Relaxed surfaces of BaPdPtLa (Pmmn)

Miller indices refer to the conventional cell with roughly a = 4.1 Å, b = 4.6 Å, c = 11.5 Å. A slab's termination, or an adsorbate's site, needn't be the most stable one. Unless it was free, the lattice is the bulk crystal's, which may come from another functional.

A (001) slab (2 Ba, 2 La, 2 Pd and 2 Pt atoms), relaxed in r2SCAN+rVV10:
8
Lattice="4.1345 0 0 0 4.5225 0 0 0 24.672" pbc="T T F"
Ba 3.101 3.392 7.836
Pd 1.034 1.131 8.886
Pt 1.034 3.392 10.608
La 3.101 1.131 11.123
La 1.034 3.392 13.549
Pt 3.101 1.131 14.064
Pd 3.101 3.392 15.786
Ba 1.034 1.131 16.836

A (001) slab with Ba2La2Pt2 beyond the crystal's formula (8 Ba, 8 La, 6 Pd and 8 Pt atoms), relaxed in r2SCAN+rVV10:
30
Lattice="4.1345 0 0 0 9.045 0 0 0 36.3651" pbc="T T F"
Ba 3.101 3.427 7.946
Ba 3.101 7.878 7.947
Pd 1.034 5.652 8.885
Pt 1.034 3.358 10.619
Pt 1.034 7.947 10.619
La 3.101 1.13 11.141
La 3.101 5.653 11.118
La 1.034 3.387 13.566
La 1.034 7.919 13.569
Pt 3.101 1.13 14.03
Pt 3.101 5.653 14.031
Pd 3.101 3.387 15.869
Pd 3.101 7.919 15.872
Ba 1.034 1.134 16.787
Ba 1.034 5.65 16.759
Ba 3.101 3.395 19.606
Ba 3.101 7.911 19.579
Pd 1.034 1.126 20.493
Pd 1.034 5.658 20.496
Pt 1.034 3.392 22.334
Pt 1.034 7.915 22.335
La 3.101 1.126 22.797
La 3.101 5.658 22.799
La 1.034 3.392 25.247
La 1.034 7.915 25.224
Pt 3.101 1.098 25.746
Pt 3.101 5.687 25.746
Pd 3.101 3.393 27.48
Ba 1.034 1.167 28.419
Ba 1.034 5.618 28.419
